Relaxed structures from a DFT study of NHN adsorbed on Mo(110)

They can include metastable forms and reference structures, such as a clean host or a free molecule. Learned potentials proposed many of the starting structures, and made any amorphous part.

A slab (HMo64N2), relaxed in rev-vdW-DF2 with the first 32 atoms held:
67
Lattice="10.9074 0 0 -3.6358 10.2836 0 0 0 22.5" pbc="T T F"
Mo 0 0 6
Mo 2.727 0 6
Mo 5.454 0 6
Mo 8.181 0 6
Mo -0.909 2.571 6
Mo 1.818 2.571 6
Mo 4.545 2.571 6
Mo 7.272 2.571 6
Mo -1.818 5.142 6
Mo 0.909 5.142 6
Mo 3.636 5.142 6
Mo 6.363 5.142 6
Mo -2.727 7.713 6
Mo 0 7.713 6
Mo 2.727 7.713 6
Mo 5.454 7.713 6
Mo 0.909 1.285 8.226
Mo 3.636 1.285 8.226
Mo 6.363 1.285 8.226
Mo 9.089 1.285 8.226
Mo 0 3.856 8.226
Mo 2.727 3.856 8.226
Mo 5.454 3.856 8.226
Mo 8.181 3.856 8.226
Mo -0.909 6.427 8.226
Mo 1.818 6.427 8.226
Mo 4.545 6.427 8.226
Mo 7.272 6.427 8.226
Mo -1.818 8.998 8.226
Mo 0.909 8.998 8.226
Mo 3.636 8.998 8.226
Mo 6.363 8.998 8.226
Mo 6.384 5.161 10.429
Mo -0.941 10.256 10.423
Mo 5.439 0.003 10.478
Mo 8.169 0.006 10.462
Mo -0.907 2.571 10.461
Mo 1.826 2.561 10.479
Mo 4.539 2.575 10.464
Mo 7.263 2.572 10.475
Mo -1.812 5.139 10.46
Mo 0.921 5.131 10.461
Mo 3.648 5.136 10.483
Mo 0.001 7.706 10.464
Mo 2.725 7.712 10.453
Mo 5.447 7.719 10.468
Mo 8.176 7.708 10.463
Mo 7.263 10.281 10.462
Mo 3.598 1.212 12.627
Mo 0.908 1.274 12.602
Mo 9.063 1.294 12.607
Mo 0.026 3.842 12.611
Mo 5.51 3.877 12.638
Mo 8.172 3.875 12.597
Mo -0.908 6.428 12.592
Mo 1.85 6.396 12.615
Mo 7.276 6.421 12.594
Mo 4.543 6.483 12.582
Mo -1.833 9.001 12.596
Mo 0.903 8.98 12.585
Mo 3.607 9.025 12.616
Mo 6.363 9.001 12.596
Mo 6.421 1.274 12.696
Mo 2.681 3.908 12.717
N 4.848 2.185 13.871
N 4.21 3.413 14.221
H 4.362 3.678 15.202

A slab (HMo64N2), relaxed in rev-vdW-DF2 with the first 32 atoms held:
67
Lattice="10.9074 0 0 -3.6358 10.2836 0 0 0 22.5" pbc="T T F"
Mo 0 0 6
Mo 2.727 0 6
Mo 5.454 0 6
Mo 8.181 0 6
Mo -0.909 2.571 6
Mo 1.818 2.571 6
Mo 4.545 2.571 6
Mo 7.272 2.571 6
Mo -1.818 5.142 6
Mo 0.909 5.142 6
Mo 3.636 5.142 6
Mo 6.363 5.142 6
Mo -2.727 7.713 6
Mo 0 7.713 6
Mo 2.727 7.713 6
Mo 5.454 7.713 6
Mo 0.909 1.285 8.226
Mo 3.636 1.285 8.226
Mo 6.363 1.285 8.226
Mo 9.089 1.285 8.226
Mo 0 3.856 8.226
Mo 2.727 3.856 8.226
Mo 5.454 3.856 8.226
Mo 8.181 3.856 8.226
Mo -0.909 6.427 8.226
Mo 1.818 6.427 8.226
Mo 4.545 6.427 8.226
Mo 7.272 6.427 8.226
Mo -1.818 8.998 8.226
Mo 0.909 8.998 8.226
Mo 3.636 8.998 8.226
Mo 6.363 8.998 8.226
Mo 6.373 5.168 10.429
Mo -0.924 10.244 10.423
Mo 5.442 0.004 10.478
Mo 8.166 0.007 10.461
Mo 10.901 -0.001 10.464
Mo 1.826 2.558 10.478
Mo 4.551 2.567 10.464
Mo 7.262 2.58 10.482
Mo 9.998 2.569 10.453
Mo -1.809 5.137 10.468
Mo 0.918 5.133 10.462
Mo 3.64 5.134 10.475
Mo 0.001 7.703 10.462
Mo 2.727 7.714 10.461
Mo 5.449 7.717 10.46
Mo 8.178 7.707 10.463
Mo 3.579 1.225 12.626
Mo 0.893 1.275 12.585
Mo 9.05 1.305 12.614
Mo 0.035 3.838 12.616
Mo 5.455 3.917 12.636
Mo 8.234 3.872 12.583
Mo -0.907 6.428 12.596
Mo 1.835 6.405 12.606
Mo 4.565 6.426 12.597
Mo 7.263 6.429 12.593
Mo -1.81 8.984 12.596
Mo 0.898 8.993 12.601
Mo 3.614 9.017 12.61
Mo 6.364 8.999 12.592
Mo 6.425 1.258 12.717
Mo 2.697 3.907 12.697
N 4.081 2.727 13.872
N 5.452 2.535 14.218
H 5.653 2.768 15.198

A slab (HMo64N2), relaxed in rev-vdW-DF2 with the first 32 atoms held:
67
Lattice="10.9074 0 0 -3.6358 10.2836 0 0 0 22.5" pbc="T T F"
Mo 0 0 6
Mo 2.727 0 6
Mo 5.454 0 6
Mo 8.181 0 6
Mo -0.909 2.571 6
Mo 1.818 2.571 6
Mo 4.545 2.571 6
Mo 7.272 2.571 6
Mo -1.818 5.142 6
Mo 0.909 5.142 6
Mo 3.636 5.142 6
Mo 6.363 5.142 6
Mo -2.727 7.713 6
Mo 0 7.713 6
Mo 2.727 7.713 6
Mo 5.454 7.713 6
Mo 0.909 1.285 8.226
Mo 3.636 1.285 8.226
Mo 6.363 1.285 8.226
Mo 9.089 1.285 8.226
Mo 0 3.856 8.226
Mo 2.727 3.856 8.226
Mo 5.454 3.856 8.226
Mo 8.181 3.856 8.226
Mo -0.909 6.427 8.226
Mo 1.818 6.427 8.226
Mo 4.545 6.427 8.226
Mo 7.272 6.427 8.226
Mo -1.818 8.998 8.226
Mo 0.909 8.998 8.226
Mo 3.636 8.998 8.226
Mo 6.363 8.998 8.226
Mo 9.967 2.543 10.423
Mo 2.747 7.732 10.43
Mo 2.725 -0.001 10.453
Mo 5.447 0.007 10.468
Mo 1.803 2.574 10.478
Mo 4.534 2.577 10.462
Mo 7.263 2.568 10.462
Mo -1.81 5.132 10.479
Mo 0.903 5.146 10.465
Mo 3.627 5.143 10.475
Mo 6.364 5.142 10.462
Mo -2.716 7.702 10.461
Mo 0.012 7.707 10.482
Mo 5.459 7.71 10.461
Mo 4.54 10.279 10.463
Mo 7.273 10.277 10.463
Mo 0.903 1.268 12.585
Mo 3.606 1.313 12.616
Mo 6.363 1.288 12.596
Mo 9.074 1.289 12.596
Mo -0.037 3.783 12.627
Mo 8.18 3.845 12.601
Mo 5.427 3.865 12.607
Mo 1.872 6.448 12.638
Mo 4.536 6.446 12.597
Mo 7.297 6.413 12.611
Mo -1.786 8.968 12.615
Mo 3.64 8.992 12.594
Mo 6.363 8.999 12.591
Mo 0.907 9.054 12.582
Mo 2.786 3.845 12.696
Mo -0.955 6.479 12.717
N 1.212 4.757 13.872
N 0.573 5.984 14.222
H 0.724 6.248 15.203
